Relaxed point defects in LiAlS2 (I-42d)

Each is one defect in a periodic cell, named by the atoms that it adds and removes. Nearby atoms may have rearranged, and its site needn't be the most stable one. Unless it was free, the lattice is the bulk crystal's, which may come from another functional.

One S vacancy (Al12Li12S23, charge +2), relaxed in r2SCAN:
47
Lattice="2.7849 -8.3546 -5.1056 2.7849 8.3546 -5.1056 8.3546 -2.7849 5.1056" pbc="T T T"
Li 5.512 -2.79 -7.824
Li 5.367 2.989 -7.455
Al 8.682 -0.48 -7.207
S 4.107 -4.263 -6.406
S 4.226 1.2 -6.428
S 6.902 -1.381 -6.35
Al 5.875 -5.14 -5.523
Al 5.565 -0.009 -5.08
Li 8.351 2.811 -5.061
Al 5.544 5.551 -5.105
Li 8.374 -2.87 -4.937
S 12.328 -4.184 -3.855
S 6.848 1.362 -3.853
S 4.326 4.141 -3.855
S 4.307 -1.385 -3.832
S 9.919 -1.366 -3.837
S 6.754 -4.252 -3.743
Li 8.396 -5.63 -2.553
Al 11.123 -2.792 -2.563
Li 2.739 -0.002 -2.603
Al 5.622 2.767 -2.621
Al 5.528 -2.74 -2.529
Li 8.375 0 -2.533
S 9.762 -9.544 -1.268
S 4.186 -4.02 -1.251
S 9.709 -4.01 -1.315
S 1.408 -1.513 -1.255
S 6.944 -1.523 -1.29
S 4.168 1.558 -1.332
S 9.755 1.564 -1.288
S 6.923 4.042 -1.293
S 6.947 -7.135 -1.23
Li 10.907 5.396 -0.204
Li 11.132 -0.031 -0.057
Li 11.1 -5.474 -0.008
Al 8.337 -2.77 -0.025
Li 5.59 0.028 -0.009
Al 8.328 2.777 -0.041
Al 8.413 -8.32 0.063
S 9.598 -1.387 1.243
S 7.101 1.389 1.243
S 9.621 -6.889 1.279
S 7.124 -4.161 1.272
S 4.031 -1.386 1.257
Li 5.612 -2.81 2.548
Al 8.346 -0.01 2.48
Al 8.351 -5.531 2.564

One S vacancy (Al12Li12S23, charge -2), relaxed in r2SCAN:
47
Lattice="2.7849 -8.3546 -5.1056 2.7849 8.3546 -5.1056 8.3546 -2.7849 5.1056" pbc="T T T"
Li 5.67 -2.638 -7.746
Al 7.975 0.065 -7.721
S 4.169 -4.099 -6.657
S 4.27 1.187 -6.404
S 6.994 -1.408 -6.127
Li 2.837 2.767 -5.15
Al 5.085 -5.652 -5.09
Al 5.575 -0.099 -5.05
Li 8.367 2.715 -5.101
Li 3.298 -7.978 -4.881
Li 8.352 -2.928 -4.942
S 12.423 -4.076 -3.945
S 4.345 4.167 -3.862
S 6.671 -4.285 -3.84
S 4.26 -1.406 -3.76
S 9.946 -1.385 -3.799
S 6.765 1.367 -3.776
Li 3.196 -5.857 -2.805
Li 8.237 -5.626 -2.583
Al 5.549 -2.856 -2.575
Al 11.196 -2.794 -2.568
Li 8.348 -0.016 -2.554
Li 2.756 0.069 -2.514
Al 5.51 2.773 -2.509
S 9.824 -9.532 -1.261
S 6.921 -7.177 -1.273
S 4.173 -4.093 -1.282
S 9.741 -4.017 -1.319
S 6.924 -1.575 -1.289
S 4.079 1.618 -1.256
S 9.768 1.568 -1.289
S 6.968 4.039 -1.304
S 1.416 -1.52 -1.231
Al 8.361 -8.326 -0.022
Li 11.143 -5.604 -0.044
Al 2.838 -2.796 0.007
Al 8.354 -2.781 -0.028
Li 5.425 0.005 -0.043
Al 8.372 2.829 -0.023
S 9.567 -1.357 1.23
S 7.073 1.415 1.166
S 9.641 -7.004 1.324
S 7.162 -4.19 1.276
S 3.982 -1.406 1.314
Al 8.345 0.105 2.505
Al 8.422 -5.561 2.568
Li 5.589 -2.721 2.563

One Al vacancy (Al11Li12S24, charge -3), relaxed in r2SCAN:
47
Lattice="2.7849 -8.3546 -5.1056 2.7849 8.3546 -5.1056 8.3546 -2.7849 5.1056" pbc="T T T"
Li 5.568 -0.013 -10.14
Al 8.351 -0.088 -7.663
Li 5.639 -2.682 -7.62
Li 5.53 2.672 -7.586
S 7.01 -1.225 -6.468
S 4.163 -4.323 -6.406
S 4.095 1.287 -6.41
Li 8.228 -2.69 -5.175
Al 5.578 -5.555 -5.124
Li 2.833 -2.715 -5.055
Al 11.099 0.007 -5.107
Li 2.857 2.733 -5.119
Al 5.6 5.533 -5.105
Li 8.312 2.669 -5.034
S 4.375 -6.968 -3.867
S 9.84 -1.387 -3.889
S 6.784 -4.182 -3.822
S 12.333 -4.16 -3.81
S 4.288 -1.462 -3.778
S 4.359 4.197 -3.804
S 6.865 1.433 -3.739
Li 8.355 -5.554 -2.599
Al 5.454 -2.786 -2.579
Li 2.884 -0.07 -2.59
Li 8.286 0.032 -2.592
Al 5.679 2.776 -2.591
Li 8.323 5.566 -2.558
Al 11.143 -2.663 -2.518
Al 11.155 2.762 -2.53
S 9.747 -9.586 -1.268
S 7.008 -7.115 -1.344
S 9.726 -4.021 -1.31
S 6.963 -1.61 -1.28
S 4.182 1.603 -1.301
S 4.193 -4.108 -1.219
S 1.387 -1.562 -1.246
S 9.764 1.557 -1.232
S 6.941 4.089 -1.201
Li 5.586 0.014 -0.141
Al 8.35 -2.817 -0.01
Al 8.353 2.824 -0.005
S 4.096 -1.372 1.177
S 7.123 1.37 1.242
S 9.584 -6.964 1.261
S 7.127 -4.201 1.302
S 9.576 -1.424 1.293
Al 8.359 -0.008 2.545

One Al vacancy (Al11Li12S24, charge -2, atomic moments summing to 0.6 μB), relaxed in r2SCAN:
47
Lattice="2.7849 -8.3546 -5.1056 2.7849 8.3546 -5.1056 8.3546 -2.7849 5.1056" pbc="T T T"
Li 5.575 -0.006 -10.164
Al 8.369 -0.048 -7.676
Li 5.603 -2.679 -7.62
Li 5.574 2.657 -7.579
S 6.98 -1.163 -6.46
S 4.164 -4.313 -6.407
S 4.122 1.203 -6.408
Li 8.247 -2.679 -5.174
Al 5.576 -5.54 -5.128
Li 2.82 -2.736 -5.066
Al 11.124 0.007 -5.106
Li 2.851 2.713 -5.092
Li 8.317 2.688 -5.063
Al 5.594 5.544 -5.104
S 4.376 -6.958 -3.869
S 9.865 -1.387 -3.868
S 6.789 -4.153 -3.84
S 12.345 -4.176 -3.837
S 4.254 -1.417 -3.753
S 6.856 1.411 -3.753
S 4.35 4.199 -3.804
Li 8.346 -5.554 -2.607
Al 5.495 -2.758 -2.58
Li 2.839 -0.015 -2.552
Li 8.305 0.012 -2.58
Al 5.652 2.773 -2.587
Li 8.345 5.56 -2.562
Al 11.127 -2.74 -2.546
Al 11.154 2.755 -2.529
S 9.752 -9.59 -1.273
S 7.009 -7.11 -1.325
S 4.191 -4.071 -1.251
S 9.719 -4.039 -1.301
S 6.965 -1.587 -1.274
S 4.183 1.601 -1.292
S 1.386 -1.562 -1.249
S 9.762 1.533 -1.244
S 6.945 4.076 -1.228
Li 5.578 0.014 -0.106
Al 8.345 -2.818 -0.006
Al 8.348 2.801 -0.018
S 4.085 -1.381 1.205
S 7.115 1.376 1.244
S 9.604 -6.991 1.297
S 7.127 -4.216 1.291
S 9.573 -1.42 1.289
Al 8.354 0 2.543

One interstitial S atom (Al12Li12S25, charge -1, atomic moments summing to 0.6 μB), relaxed in r2SCAN:
49
Lattice="2.7849 -8.3546 -5.1056 2.7849 8.3546 -5.1056 8.3546 -2.7849 5.1056" pbc="T T T"
Li 5.599 -2.788 -7.696
Al 8.362 -0.05 -7.674
S 4.317 -4.434 -6.454
S 7.003 -1.286 -6.374
S 4.294 1.285 -6.361
Al 5.624 -5.689 -5.184
Al 5.631 -0.03 -5.099
Li 2.798 2.755 -5.072
Al 5.597 5.498 -5.112
Li 8.43 -2.792 -5.044
Li 8.337 2.755 -5.04
S 4.362 -7.033 -3.881
S 6.826 -4.274 -3.913
S 12.493 -4.064 -3.893
S 4.342 -1.487 -3.941
S 9.966 -1.315 -3.799
S 6.87 1.318 -3.764
S 4.4 4.117 -3.804
S 10.076 -6.138 -2.855
Li 2.805 -5.589 -2.662
Al 5.525 -2.937 -2.682
Al 11.258 -2.704 -2.576
Li 2.874 -0.086 -2.649
Al 5.643 2.734 -2.503
Li 8.399 5.503 -2.497
Li 8.41 0.055 -2.299
Li 8.082 -5.265 -2.174
S 9.742 -9.523 -1.375
S 6.936 -1.764 -1.433
S 6.887 -7.128 -1.256
S 4.173 -4.116 -1.308
S 1.527 -1.541 -1.303
S 4.213 1.436 -1.345
S 9.845 -3.784 -1.192
S 9.942 1.668 -1.242
S 7 3.98 -1.209
Li 11.165 -5.633 -0.312
Li 5.382 -0.298 -0.239
Al 8.381 -8.322 -0.052
Al 8.377 -2.685 0.055
S 7.421 0.61 0.242
Al 8.34 2.722 0.164
S 9.669 -6.913 1.16
S 7.173 -4.179 1.254
S 4.039 -1.492 1.313
S 9.661 -1.447 1.396
Al 8.295 0.13 2.391
Al 8.48 -5.539 2.514
Li 8.395 -2.738 4.937

One interstitial Al atom (Al13Li12S24, charge +3), loosely relaxed in r2SCAN:
49
Lattice="2.7849 -8.3546 -5.1056 2.7849 8.3546 -5.1056 8.3546 -2.7849 5.1056" pbc="T T T"
Li 5.613 0.02 -10.112
Li 5.629 -2.75 -7.577
Al 8.365 0.016 -7.605
Li 5.656 2.78 -7.578
S 4.174 1.264 -6.39
S 4.215 -4.278 -6.315
S 6.973 -1.198 -6.318
Li 8.345 -2.753 -5.125
Al 11.175 -0.038 -5.089
Al 5.561 0.053 -5.115
Li 3.039 2.874 -5.132
Al 5.593 -5.542 -5.029
Li 2.818 -2.793 -5.014
S 9.956 -1.472 -3.86
S 6.76 1.485 -3.856
S 4.366 -6.934 -3.778
S 12.447 -4.189 -3.766
S 6.836 -4.105 -3.792
S 4.314 -1.306 -3.797
S 4.33 4.258 -3.784
Li 8.341 -0.012 -3.1
Al 5.476 -2.78 -2.641
Li 8.237 -5.518 -2.473
Al 11.18 -2.794 -2.529
Al 5.557 2.848 -2.541
Li 2.86 -0.032 -2.404
S 9.776 -9.654 -1.25
S 9.81 -4.11 -1.272
S 1.342 -1.55 -1.251
S 9.623 1.509 -1.267
S 4.169 1.616 -1.262
S 6.953 4.094 -1.267
S 7.014 -7.131 -1.234
S 4.234 -3.944 -1.228
S 7.118 -1.512 -1.247
Al 8.375 0 -0.195
Li 5.566 -5.59 -0.051
Al 8.395 -2.997 0.003
Al 2.79 -2.745 0.032
Li 5.329 -0.007 -0.012
Al 8.365 2.998 0.009
S 9.555 -1.314 1.2
S 7.212 1.312 1.207
S 9.651 -7.038 1.322
S 7.112 -4.242 1.304
S 4.018 -1.383 1.324
Al 8.476 -5.579 2.475
Li 5.567 -2.767 2.534
Al 8.392 0.007 2.796

One interstitial Al atom (Al13Li12S24, charge +2, atomic moments summing to 0.5 μB), loosely relaxed in r2SCAN:
49
Lattice="2.7849 -8.3546 -5.1056 2.7849 8.3546 -5.1056 8.3546 -2.7849 5.1056" pbc="T T T"
Li 5.622 -2.749 -7.571
Al 8.376 0.009 -7.608
Li 5.581 2.744 -7.628
S 4.211 -4.309 -6.344
S 6.99 -1.208 -6.318
S 4.169 1.259 -6.327
Al 5.58 -5.583 -5.063
Li 2.806 -2.795 -5.068
Li 8.337 -2.757 -5.068
Al 5.577 0.017 -5.085
Al 11.162 0.013 -5.067
Li 8.346 2.769 -5.123
Li 3.008 2.883 -5.083
Li 2.84 -8.34 -5.045
S 4.359 -6.961 -3.785
S 6.81 -4.174 -3.814
S 4.33 -1.389 -3.827
S 9.944 -1.416 -3.827
S 6.777 1.452 -3.822
S 4.355 4.271 -3.763
S 12.454 -4.131 -3.731
Li 8.355 0.011 -2.918
Al 5.452 -2.878 -2.594
Li 8.288 -5.557 -2.538
Al 11.161 -2.754 -2.502
Li 2.889 0.007 -2.546
Al 5.581 2.843 -2.527
S 9.778 -4.088 -1.293
S 6.921 -1.668 -1.26
S 1.463 -1.451 -1.273
S 4.173 1.588 -1.291
S 9.76 -9.619 -1.226
S 7.007 -7.107 -1.248
S 4.131 -4.054 -1.242
S 9.827 1.694 -1.221
S 6.958 4.095 -1.235
Al 8.368 0.008 -0.326
Al 8.312 -2.992 -0.039
Al 2.806 -2.74 0.021
Li 5.367 -0.027 -0.034
Al 8.434 3.016 0.009
S 9.491 -1.336 1.188
S 7.246 1.337 1.197
S 9.646 -6.975 1.312
S 7.105 -4.227 1.325
S 4.041 -1.39 1.331
Al 8.509 -5.496 2.536
Li 5.577 -2.765 2.563
Al 8.374 -0.004 2.746

S in place of one Li atom (Al12Li11S25, charge +1), relaxed in r2SCAN:
48
Lattice="2.7849 -8.3546 -5.1056 2.7849 8.3546 -5.1056 8.3546 -2.7849 5.1056" pbc="T T T"
Li 5.711 -2.861 -7.509
S 4.187 -4.304 -6.374
S 6.962 -1.193 -6.356
S 4.219 1.273 -6.416
Al 5.583 -5.531 -5.058
Li 2.811 -2.751 -5.113
Li 8.357 -2.769 -5.131
Al 5.552 0.015 -5.084
Li 8.284 2.834 -5.123
Al 5.612 5.52 -4.94
S 12.399 -4.362 -3.861
S 9.95 -1.401 -3.906
S 4.358 -6.898 -3.821
S 6.807 -4.096 -3.821
S 4.291 -1.338 -3.783
S 6.799 1.403 -3.823
S 4.31 4.13 -3.789
Li 2.814 -5.553 -2.599
Li 8.336 -5.526 -2.584
Al 11.167 -2.689 -2.558
Li 8.326 -0.069 -2.641
Al 11.039 2.704 -2.644
Al 5.54 -8.272 -2.536
Al 5.564 -2.73 -2.536
Al 5.566 2.75 -2.516
Li 2.78 0.064 -2.442
S 9.623 -9.44 -1.407
S 6.922 -7.015 -1.269
S 9.813 -4 -1.344
S 4.11 -3.946 -1.286
S 6.978 -1.521 -1.259
S 9.718 1.452 -1.338
S 6.978 4.034 -1.304
S 1.26 -1.685 -1.173
S 4.201 1.559 -1.2
S 10.68 4.964 -0.345
Al 8.277 2.66 -0.128
Al 8.322 -8.256 -0.038
Al 8.399 -2.774 -0.038
Li 5.57 -0.023 0.046
Li 11.141 -0.035 -0.006
S 7.137 -4.172 1.214
S 9.612 -6.938 1.251
S 4 -1.37 1.337
S 9.618 -1.416 1.3
S 7.115 1.4 1.279
Li 5.61 -2.796 2.529
Al 8.401 0.032 2.535

S in place of one Li atom (Al12Li11S25, charge +3), loosely relaxed in r2SCAN:
48
Lattice="2.7849 -8.3546 -5.1056 2.7849 8.3546 -5.1056 8.3546 -2.7849 5.1056" pbc="T T T"
Li 5.428 2.859 -7.69
Li 5.637 -2.874 -7.531
Al 8.385 -0.233 -7.501
S 4.117 -4.335 -6.365
S 4.25 1.285 -6.366
S 6.931 -1.336 -6.262
Al 5.589 -5.541 -5.262
Li 2.812 2.77 -5.089
Li 8.284 2.824 -5.086
Al 5.569 0.005 -5.037
Li 8.327 -2.889 -4.939
Al 5.662 5.436 -4.914
S 4.164 -7.3 -3.946
S 12.567 -4.128 -3.854
S 9.932 -1.355 -3.873
S 4.281 -1.392 -3.823
S 6.826 1.389 -3.789
S 6.648 -4.324 -3.746
S 4.308 4.137 -3.749
Li 8.348 -5.572 -2.563
Li 8.35 -0.028 -2.563
Li 2.854 0.108 -2.643
Al 5.502 -2.773 -2.537
Al 11.159 -2.614 -2.516
Al 5.598 2.755 -2.51
S 9.613 -9.417 -1.403
S 9.795 -3.983 -1.382
S 6.834 -7.066 -1.331
S 4.072 -4.03 -1.307
S 6.944 -1.557 -1.311
S 9.801 1.534 -1.297
S 6.965 4.079 -1.276
S 1.429 -1.582 -1.165
S 4.199 1.496 -1.243
Al 8.377 2.788 -0.156
Li 11.132 -5.491 -0.054
Al 8.379 -2.766 -0.074
S 0.164 -0.179 -0.065
Al 8.274 -8.233 -0.031
Li 5.656 0.016 0.032
S 9.582 -6.862 1.206
S 7.115 -4.121 1.242
S 4.059 -1.4 1.289
S 9.594 -1.395 1.255
S 7.208 1.536 1.264
Al 8.247 -5.587 2.439
Li 5.581 -2.781 2.547
Al 8.372 0.04 2.468

S in place of one Li atom (Al12Li11S25, charge -1), relaxed in r2SCAN:
48
Lattice="2.7849 -8.3546 -5.1056 2.7849 8.3546 -5.1056 8.3546 -2.7849 5.1056" pbc="T T T"
S 6.353 0.46 -9.045
Li 5.571 -2.713 -7.778
Al 8.129 -0.12 -7.714
Li 5.482 2.675 -7.685
S 4.155 -4.248 -6.535
S 4.111 1.157 -6.303
S 6.939 -1.386 -6.242
Al 5.718 -5.299 -5.344
Al 11.124 -0.083 -5.159
Li 8.348 2.708 -5.17
Li 8.489 -2.775 -5.109
Al 5.532 -0.084 -5.079
S 12.311 -4.223 -3.883
S 6.907 -4.045 -3.869
S 6.803 1.342 -3.865
S 4.318 4.166 -3.892
S 4.268 -1.424 -3.783
S 9.921 -1.424 -3.79
S 4.831 -6.278 -3.577
Al 5.587 2.786 -2.652
Al 11.139 -2.863 -2.56
Li 8.333 -0.055 -2.573
Al 11.121 2.724 -2.598
Li 8.242 -5.668 -2.545
Al 5.548 -2.799 -2.547
Li 2.679 -0.015 -2.549
S 1.355 -1.618 -1.374
S 4.161 1.59 -1.385
S 6.959 4.007 -1.352
S 9.736 -9.612 -1.33
S 6.865 -7.278 -1.28
S 9.696 -4.076 -1.297
S 4.167 -4.038 -1.265
S 6.916 -1.552 -1.257
S 9.706 1.501 -1.313
Al 2.74 -2.774 -0.08
Li 11.105 -5.606 -0.002
Al 8.321 -2.824 -0.022
Li 5.478 0.009 -0.011
Li 11.09 -0.02 -0.007
Al 8.32 2.755 -0.039
S 9.565 -7.03 1.226
S 7.089 -4.244 1.215
S 3.942 -1.394 1.238
S 9.54 -1.408 1.24
S 7.05 1.374 1.224
Li 5.58 -2.774 2.485
Al 8.286 -0.019 2.511

S in place of one Li atom (Al12Li11S25, charge -3), loosely relaxed in r2SCAN:
48
Lattice="2.7849 -8.3546 -5.1056 2.7849 8.3546 -5.1056 8.3546 -2.7849 5.1056" pbc="T T T"
Li 5.759 -2.426 -8.137
S 4.161 -4.159 -6.424
S 6.904 -1.171 -6.437
S 4.104 1.29 -6.406
Al 10.903 -0.214 -5.399
Li 8.282 -2.737 -5.278
Al 5.56 0.046 -5.164
Al 5.52 -5.344 -5.047
Li 2.743 2.755 -5.022
Li 2.711 -2.769 -4.77
S 9.728 -1.463 -3.885
S 4.383 4.127 -3.907
S 12.147 -4.139 -3.839
S 6.919 -4.02 -3.832
S 6.803 1.419 -3.844
S 4.466 -1.273 -3.748
S 4.279 -6.356 -3.574
Al 5.266 -8.381 -3.011
Al 11.07 2.596 -2.741
Li 8.359 0.038 -2.584
Al 5.499 2.751 -2.567
Li 8.277 -5.591 -2.471
Al 11.028 -2.756 -2.544
Al 5.678 -2.696 -2.483
Li 8.42 5.479 -2.49
Li 2.647 -4.998 -2.428
S 1.975 -2.425 -2.23
Li 2.299 -0.056 -1.868
S 6.786 -7.251 -1.499
S 9.77 -9.7 -1.274
S 6.901 3.968 -1.294
S 9.725 -3.998 -1.165
S 7.072 -1.44 -1.192
S 4.09 1.621 -1.185
S 9.721 1.558 -1.228
S 4.449 -3.891 -1.063
Li 5.631 -5.676 -0.108
Al 2.771 -2.573 0
Al 8.255 2.769 0.044
Al 8.352 -2.764 0.114
Li 5.517 -0.01 0.071
S 1.325 -0.877 0.312
S 9.264 -7.199 0.957
S 7.073 -4.223 1.273
S 7.066 1.359 1.33
S 4.211 -1.457 1.412
S 9.588 -1.416 1.439
Al 8.321 0.018 2.683

S in place of one Li atom (Al12Li11S25, charge +2, atomic moments summing to 0.7 μB), relaxed in r2SCAN:
48
Lattice="2.7849 -8.3546 -5.1056 2.7849 8.3546 -5.1056 8.3546 -2.7849 5.1056" pbc="T T T"
Al 8.341 0.036 -7.591
Li 5.695 -2.885 -7.505
S 4.171 -4.312 -6.369
S 6.953 -1.224 -6.352
S 4.219 1.253 -6.431
Al 5.599 -5.511 -5.105
Li 8.347 -2.801 -5.115
Li 2.808 -2.745 -5.123
Al 5.55 0.007 -5.087
Al 5.612 5.498 -4.917
S 12.436 -4.383 -3.871
S 9.963 -1.423 -3.924
S 6.788 -4.124 -3.799
S 4.286 -1.351 -3.802
S 6.801 1.398 -3.842
S 4.292 4.12 -3.793
S 4.375 -6.845 -3.743
Li 8.317 -0.092 -2.677
Al 10.961 2.697 -2.699
Li 2.744 -5.51 -2.555
Li 8.338 -5.536 -2.586
Al 5.548 -2.725 -2.537
Al 11.137 -2.697 -2.537
Li 2.821 0.09 -2.52
Al 5.563 2.739 -2.537
S 9.657 -9.47 -1.413
S 9.709 1.432 -1.362
S 6.943 -7.037 -1.268
S 9.793 -4.018 -1.34
S 4.081 -3.936 -1.292
S 6.969 -1.519 -1.276
S 6.97 4.036 -1.326
S 4.195 1.55 -1.21
S 1.19 -1.662 -1.13
Al 8.267 2.648 -0.184
Al 8.385 -2.769 -0.053
Al 8.345 -8.276 -0.032
Li 5.488 -5.521 -0.038
Li 5.594 -0.001 0.027
Li 11.144 -0.048 -0.026
S 11.008 5.074 -0.002
S 7.091 -4.137 1.222
S 9.604 -6.907 1.255
S 9.621 -1.418 1.275
S 3.983 -1.333 1.294
S 7.14 1.43 1.281
Li 5.547 -2.756 2.5
Al 8.417 0.028 2.509

S in place of one Li atom (Al12Li11S25, charge -2, atomic moments summing to 0.6 μB), relaxed in r2SCAN:
48
Lattice="2.7849 -8.3546 -5.1056 2.7849 8.3546 -5.1056 8.3546 -2.7849 5.1056" pbc="T T T"
Li 5.636 -2.575 -7.94
Li 5.426 3.045 -7.518
S 4.19 -4.212 -6.428
S 6.91 -1.184 -6.45
S 4.09 1.256 -6.405
Al 11.048 -0.157 -5.291
Li 8.315 -2.713 -5.246
Al 5.53 0.017 -5.161
Al 5.56 -5.382 -5.051
Li 2.747 -2.767 -4.988
S 12.208 -4.165 -3.87
S 9.798 -1.424 -3.874
S 6.764 1.411 -3.865
S 4.345 4.177 -3.887
S 6.887 -4.007 -3.833
S 4.358 -1.306 -3.786
S 4.392 -6.452 -3.52
Al 5.433 -8.399 -2.878
Al 10.963 2.614 -2.737
Al 11.05 -2.791 -2.578
Li 8.304 0.002 -2.609
Al 5.511 2.787 -2.577
Li 8.268 -5.577 -2.509
Al 5.589 -2.707 -2.515
Li 8.499 5.471 -2.397
Li 2.437 0.106 -2.059
S 1.69 -2.126 -1.977
S 6.888 -7.243 -1.403
S 9.656 1.515 -1.265
S 6.907 3.985 -1.286
S 9.853 -9.678 -1.208
S 9.701 -4.011 -1.224
S 4.265 -3.9 -1.166
S 6.992 -1.472 -1.229
S 4.138 1.627 -1.192
Li 5.537 -5.655 -0.172
Li 11.09 -0.007 0.037
Al 8.25 2.759 0.036
Al 8.317 -2.779 0.054
Al 2.785 -2.572 0.084
Li 5.519 -0.023 0.078
S 1.438 -0.697 0.212
S 9.419 -7.107 1.091
S 7.008 -4.233 1.198
S 9.56 -1.4 1.349
S 7.057 1.362 1.334
S 4.26 -1.506 1.472
Al 8.33 0.008 2.641

Li in place of one S atom (Al12Li13S23, charge +1), relaxed in r2SCAN:
48
Lattice="2.7849 -8.3546 -5.1056 2.7849 8.3546 -5.1056 8.3546 -2.7849 5.1056" pbc="T T T"
Li 5.638 -2.855 -7.592
S 7.029 -1.01 -6.669
Li 4.939 3.477 -6.731
S 4.223 1.247 -6.538
S 4.287 -4.524 -6.183
Li 8.308 -2.724 -5.299
Al 5.666 0.026 -5.224
Li 2.904 -2.845 -5.091
Al 11.062 0.012 -5.13
Al 5.666 -5.85 -4.846
S 6.904 -4.195 -3.859
S 4.48 -1.396 -3.931
S 9.859 -1.425 -3.885
S 6.855 1.397 -3.887
S 4.435 4.157 -3.917
Li 2.625 -6.755 -3.794
S 12.387 -4.222 -3.814
Al 5.614 -7.976 -2.845
Li 8.456 -5.53 -2.558
Al 5.696 -2.774 -2.604
Al 11.087 -2.816 -2.595
Li 2.939 -0.052 -2.59
Li 8.382 0.012 -2.58
Al 5.615 2.743 -2.563
S 7.024 -7.006 -1.298
S 4.295 -3.957 -1.264
S 1.506 -1.604 -1.336
S 7.063 -1.552 -1.283
S 4.263 1.487 -1.268
S 9.812 1.535 -1.268
S 7.01 3.983 -1.281
S 9.821 -4.045 -1.217
S 9.823 -9.592 -1.13
Li 10.599 4.941 -0.713
Li 5.63 -5.523 0.029
Al 8.412 -2.788 0.021
Al 2.934 -2.696 0.048
Li 5.701 -0.006 -0.036
Al 8.359 2.717 0.021
Li 11.097 -0.066 0.061
S 9.631 -7.043 1.28
S 9.655 -1.452 1.346
S 4.103 -1.263 1.269
S 7.171 -4.137 1.369
S 7.211 1.327 1.36
Al 8.41 -5.612 2.516
Li 5.512 -2.715 2.564
Al 8.472 -0.044 2.645

Li in place of one S atom (Al12Li13S23, charge +3), loosely relaxed in r2SCAN:
48
Lattice="2.7849 -8.3546 -5.1056 2.7849 8.3546 -5.1056 8.3546 -2.7849 5.1056" pbc="T T T"
Li 5.552 -2.67 -7.785
Li 5.299 3.142 -7.196
S 4.022 -4.163 -6.564
S 4.265 1.145 -6.51
Al 9.189 -1.211 -6.402
S 6.965 -1.459 -6.152
Al 5.724 -5.086 -5.615
Al 5.557 -0.032 -5.029
Li 8.381 2.788 -5.023
Al 5.501 5.672 -4.971
Li 8.174 -3.136 -4.503
S 10.006 -1.339 -4.063
S 12.403 -4.158 -3.989
S 4.219 4.198 -3.878
S 4.22 -1.373 -3.836
S 6.769 1.444 -3.839
S 6.388 -4.508 -3.624
Li 5.187 -7.799 -2.867
Al 11.192 -2.826 -2.69
Li 2.713 0.094 -2.654
Li 8.354 0.062 -2.655
Li 8.282 -5.767 -2.587
Al 5.536 2.875 -2.638
Al 5.39 -2.746 -2.507
S 9.649 -3.977 -1.549
S 9.723 -9.441 -1.427
S 6.926 -1.508 -1.429
S 9.743 1.646 -1.43
S 4.118 1.639 -1.347
S 6.856 4.239 -1.307
S 6.881 -7.274 -1.169
S 1.448 -1.42 -1.248
S 4.17 -3.918 -1.045
Al 8.35 -2.726 -0.172
Li 11.109 0.013 -0.166
Al 8.332 2.857 -0.155
Li 11.067 -5.375 -0.137
Al 8.577 -8.142 0.02
Li 5.512 -0.013 -0.046
S 9.592 -1.342 1.105
S 7.057 1.459 1.066
S 7.222 -4.145 1.165
S 9.771 -6.82 1.309
S 3.87 -1.252 1.494
Li 5.646 -2.791 2.268
Al 8.329 0.072 2.29
Al 8.435 -5.448 2.531
Li 8.039 -2.896 4.67

Li in place of one S atom (Al12Li13S23, charge -1), relaxed in r2SCAN:
48
Lattice="2.7849 -8.3546 -5.1056 2.7849 8.3546 -5.1056 8.3546 -2.7849 5.1056" pbc="T T T"
Li 5.683 -2.639 -7.742
Al 8 0.113 -7.486
S 4.137 -4.067 -6.665
S 4.28 1.178 -6.389
S 6.992 -1.431 -6.089
Li 2.845 2.776 -5.169
Al 5.033 -5.569 -5.148
Al 5.639 5.515 -5.074
Li 2.869 -8.039 -4.983
Al 5.565 -0.104 -5.023
Li 8.372 2.747 -5.024
Li 8.365 -2.943 -4.893
S 6.621 -4.307 -3.861
S 12.413 -4.082 -3.917
S 4.249 -1.43 -3.764
S 9.957 -1.383 -3.776
S 6.778 1.349 -3.759
S 4.346 4.154 -3.841
Li 3.231 -5.9 -2.747
Li 2.753 0.089 -2.677
Li 8.212 -5.625 -2.584
Al 5.535 -2.869 -2.569
Al 11.187 -2.793 -2.536
Li 8.375 -0.011 -2.532
Al 5.534 2.759 -2.512
S 9.768 -9.488 -1.299
S 4.184 -4.113 -1.256
S 9.727 -4.03 -1.319
S 6.93 -1.588 -1.319
S 4.062 1.601 -1.276
S 9.788 1.592 -1.277
S 6.953 4.049 -1.3
S 6.943 -7.136 -1.177
S 1.45 -1.488 -1.195
Li 5.547 -0.007 -0.074
Al 8.38 -8.303 0.049
Li 11.108 -5.591 -0.036
Al 8.35 -2.778 -0.039
Al 8.37 2.84 -0.033
Li 2.712 0.2 0.114
S 9.548 -1.326 1.204
S 7.059 1.445 1.158
S 7.177 -4.156 1.31
S 3.991 -1.386 1.307
S 9.678 -6.994 1.383
Al 8.326 0.124 2.48
Al 8.431 -5.539 2.58
Li 5.582 -2.721 2.567
